Relaxed point defects in In2Li2Mg5O9 (Cm)

Each is one defect in a periodic cell, named by the atoms that it adds and removes. Nearby atoms may have rearranged, and its site needn't be the most stable one. Unless it was free, the lattice is the bulk crystal's, which may come from another functional.

One interstitial H atom (HIn10Li10Mg25O45, charge +1), loosely relaxed in r2SCAN+rVV10:
91
Lattice="-9.5102 0 -0.0051 2.7639 -4.2953 -8.6424 1.9912 -6.443 8.645" pbc="T T T"
O 0.843 -4.315 -7.687
Li -3.853 -4.199 -7.653
O -5.786 -4.322 -6.714
Mg -0.977 -4.286 -6.741
O -2.856 -4.263 -5.799
Mg 1.875 -4.312 -5.781
Mg -2.835 -6.267 -5.684
O -4.686 -6.462 -4.837
In 0.011 -6.456 -4.787
In -4.787 -4.292 -4.785
O 0.04 -4.307 -4.848
O -6.719 -4.308 -3.86
Li -6.731 -2.167 -3.861
O -1.956 -2.147 -3.853
O -1.95 -6.45 -3.847
Li 2.769 -6.45 -3.833
Li -1.952 -4.265 -3.813
Mg -3.786 -6.45 -2.888
Mg 0.966 -4.309 -2.903
Mg -3.787 -2.153 -2.891
O -3.875 -8.604 -2.843
O 0.871 -6.462 -2.821
O -3.882 -4.302 -2.826
O 0.876 -2.155 -2.831
Mg 3.731 -8.612 -1.971
Mg -1.019 -6.447 -1.988
Mg -5.772 -4.313 -2.009
Mg -1.022 -2.15 -1.998
O -0.96 -8.606 -1.938
O -5.711 -6.463 -1.944
O -0.956 -4.297 -1.945
O -5.719 -2.162 -1.924
O 1.906 -8.612 -1.051
O -2.839 -6.456 -1.058
O 1.908 -4.32 -1.07
O -2.838 -2.16 -1.053
Mg -2.806 -8.601 -0.991
Mg 1.935 -6.489 -1.026
Mg -2.811 -4.304 -1.009
Mg -7.571 -2.168 -1.029
O -4.656 -8.606 -0.043
In -0.012 -8.601 -0.004
In -4.758 -6.46 -0.017
O 0.093 -6.452 -0.044
O -4.658 -4.317 -0.033
In -0.031 -4.306 -0.012
In -4.753 -2.166 0.002
O 0.135 -2.167 -0.025
O -4.673 -0.02 -0.021
In -0.005 -0.019 -0.002
Li -6.815 -4.459 0.663
O -6.687 -6.443 0.934
O -1.916 -4.301 0.947
O -1.932 -8.597 0.955
Li 2.885 -8.609 0.978
Li -1.86 -6.468 0.979
Li -1.857 -2.148 0.996
O -6.619 -2.356 1.055
Mg -3.759 -8.605 1.904
O 0.939 -8.592 1.936
Mg 0.986 -6.459 1.907
O -3.836 -6.442 1.936
Mg -3.684 -4.314 1.878
O 0.947 -4.329 1.94
Mg -8.499 -2.176 1.912
H -6.008 -3.703 2.041
O -3.823 -2.155 1.958
O -5.617 -8.61 2.833
Mg -5.658 -6.525 2.843
O -0.867 -6.451 2.844
O -5.627 -4.258 2.77
O -0.845 -2.168 2.846
Mg -0.893 -8.585 2.877
Mg -0.898 -4.314 2.867
O -2.734 -8.594 3.8
O 2.049 -6.434 3.783
O -2.744 -4.306 3.784
In 1.974 -8.601 3.85
In -2.78 -6.453 3.851
In -7.605 -4.307 3.886
Li 0.002 -6.466 4.81
O -4.737 -6.414 4.763
O 0.005 -4.312 4.805
Li -4.703 -4.293 4.9
Mg -6.544 -6.455 5.743
O -1.901 -6.458 5.826
Mg -1.803 -4.319 5.752
Mg -3.786 -6.46 6.653
O 1.043 -6.455 6.709
O -5.593 -6.472 7.599
Mg -0.819 -6.459 7.651

One interstitial H atom (HIn10Li10Mg25O45, charge -1), loosely relaxed in r2SCAN+rVV10:
91
Lattice="-9.5102 0 -0.0051 2.7639 -4.2953 -8.6424 1.9912 -6.443 8.645" pbc="T T T"
O 0.825 -4.31 -7.678
Li -3.874 -4.295 -7.649
O -5.819 -4.297 -6.703
Mg -1.012 -4.293 -6.719
Mg -2.912 -6.429 -5.77
O -2.883 -4.281 -5.79
Mg 1.865 -4.292 -5.757
O 1.916 -6.392 -5.721
O 0.037 -4.294 -4.859
O -4.738 -6.445 -4.849
In -0.032 -6.435 -4.772
In -4.79 -4.288 -4.786
O -1.997 -6.44 -3.861
O -1.984 -2.094 -3.872
Li 2.755 -6.432 -3.832
O -6.727 -4.276 -3.836
Li -1.976 -4.272 -3.835
Li -6.739 -2.14 -3.836
Mg 0.944 -8.581 -2.868
Mg -3.86 -6.465 -2.945
Mg 0.947 -4.283 -2.876
Mg -3.797 -2.147 -2.892
O 0.822 -6.435 -2.783
O -3.905 -4.29 -2.823
O 0.896 -2.11 -2.828
O -0.949 -4.146 -2.116
Mg 3.72 -8.615 -1.994
O -5.765 -6.45 -1.959
Mg -1.115 -6.42 -1.994
Mg -5.791 -4.295 -1.98
Mg -1.025 -2.132 -2.006
O -0.978 -8.592 -1.912
O -5.726 -2.149 -1.922
O -3.036 -6.6 -1.188
O 1.928 -8.637 -1.066
O -2.859 -2.138 -1.066
Mg -2.843 -8.616 -1.004
Mg 1.968 -6.453 -0.986
Mg -2.785 -4.286 -1
O 1.891 -4.297 -1.036
Mg -7.59 -2.176 -0.98
H -1.497 -5.546 -0.391
O -4.688 -8.628 -0.022
In -0.004 -8.59 0.01
In -4.766 -6.456 -0.016
In -0.122 -4.381 -0.007
O -4.645 -4.297 -0.044
In -4.766 -2.154 0.006
O 0.085 -2.17 -0.025
In -0.027 -0.026 0.002
O 0.366 -6.565 0.106
O -1.938 -8.583 0.968
Li 2.893 -8.602 0.999
O -6.6 -6.443 1.004
Li -6.668 -4.306 0.978
O -6.693 -2.145 0.962
Li -1.875 -2.129 1.045
Li -1.864 -6.467 1.084
O -1.982 -4.037 1.18
Mg -3.77 -8.594 1.907
Mg 1.04 -6.458 1.942
O -3.793 -6.435 1.944
Mg -3.785 -4.268 1.936
O 0.921 -4.289 1.945
Mg -8.543 -2.171 1.895
O 0.942 -8.634 1.977
O -3.872 -2.098 1.968
O -0.869 -6.431 2.85
O -5.625 -4.288 2.848
O -5.61 -8.597 2.855
Mg -0.899 -8.586 2.878
Mg -5.633 -6.445 2.871
Mg -0.918 -4.252 2.895
O -2.737 -8.583 3.804
O 2.035 -6.454 3.795
In -7.554 -4.307 3.835
In 1.974 -8.603 3.871
In -2.776 -6.431 3.868
O -2.756 -4.286 3.877
O -4.722 -6.442 4.794
Li 0.002 -6.449 4.796
Li -4.742 -4.292 4.804
O 0.01 -4.3 4.794
Mg -6.553 -6.451 5.741
O -1.909 -6.449 5.838
O -6.684 -4.351 5.786
O 1.026 -6.461 6.708
Mg -3.797 -6.449 6.668
O -5.619 -6.448 7.592
Mg -0.828 -6.449 7.654
O -2.685 -6.442 8.615

One interstitial H atom (HIn10Li10Mg25O45, atomic moments summing to 0.8 μB), loosely relaxed in r2SCAN+rVV10:
91
Lattice="-9.5102 0 -0.0051 2.7639 -4.2953 -8.6424 1.9912 -6.443 8.645" pbc="T T T"
O 0.824 -4.296 -7.68
Li -3.872 -4.294 -7.644
O -5.821 -4.292 -6.704
Mg -1.01 -4.291 -6.725
O 1.902 -6.42 -5.767
O -2.87 -4.289 -5.791
Mg 1.86 -4.292 -5.762
O -4.732 -6.44 -4.844
In -0.021 -6.435 -4.79
In -4.784 -4.289 -4.79
O 0.03 -4.291 -4.84
O -1.977 -6.441 -3.864
Li 2.766 -6.436 -3.845
O -6.724 -4.287 -3.847
Li -1.972 -4.288 -3.837
Li -6.74 -2.146 -3.838
O -1.966 -2.134 -3.85
Mg 0.963 -8.586 -2.881
Mg -3.83 -6.45 -2.936
Mg 0.959 -4.292 -2.885
Mg -3.798 -2.137 -2.896
O -3.903 -8.609 -2.835
O 0.846 -6.44 -2.807
O -3.896 -4.288 -2.821
O 0.873 -2.138 -2.818
Mg 3.725 -8.596 -1.986
Mg -1.058 -6.452 -2.025
Mg -5.791 -4.29 -1.989
O -0.961 -4.253 -1.973
Mg -1.024 -2.137 -1.989
O -0.968 -8.585 -1.92
O -5.732 -6.44 -1.942
O -5.721 -2.145 -1.93
O 1.914 -8.604 -1.053
O -2.946 -6.524 -1.141
O -2.859 -2.139 -1.062
Mg -2.83 -8.614 -0.999
Mg 1.957 -6.445 -0.99
O 1.898 -4.294 -1.045
Mg -2.833 -4.239 -1.021
Mg -7.579 -2.156 -0.989
H -1.709 -5.667 -0.269
O -4.671 -8.598 -0.027
In -0.01 -8.584 0.006
O 0.219 -6.476 0.022
In -4.777 -6.446 -0.004
O -4.652 -4.293 -0.04
In -0.053 -4.321 0.006
In -4.783 -2.141 0.001
O 0.087 -2.148 -0.03
In -0.023 -0.002 0.001
O -1.935 -8.579 0.971
Li 2.884 -8.594 1
O -6.655 -6.441 0.978
Li -6.654 -4.298 0.989
O -6.697 -2.145 0.961
Li -1.872 -2.129 1.012
O -1.944 -4.146 1.051
Li -1.887 -6.572 1.199
Mg -3.777 -8.598 1.915
O -3.805 -6.44 1.941
Mg 1.011 -6.446 1.923
Mg -3.776 -4.281 1.92
O 0.926 -4.293 1.947
Mg -8.533 -2.154 1.907
O -3.847 -2.127 1.946
O 0.931 -8.601 1.956
O -5.621 -4.294 2.844
O -5.618 -8.59 2.851
Mg -0.893 -8.603 2.894
Mg -5.648 -6.444 2.872
O -0.869 -6.441 2.862
Mg -0.901 -4.274 2.891
Mg -5.668 -2.141 2.869
O -2.733 -8.583 3.806
O 2.026 -6.445 3.802
In -7.54 -4.298 3.843
O -2.739 -4.287 3.827
In 1.976 -8.593 3.861
In -2.789 -6.432 3.877
O -4.73 -6.439 4.797
Li 0.013 -6.447 4.801
Li -4.746 -4.296 4.792
O 0.024 -4.293 4.795
Mg -6.556 -6.445 5.749
O -1.903 -6.441 5.833
Mg -3.795 -6.443 6.666
O 1.028 -6.447 6.712
O -5.615 -6.442 7.594
Mg -0.829 -6.442 7.653
O -2.682 -6.436 8.615
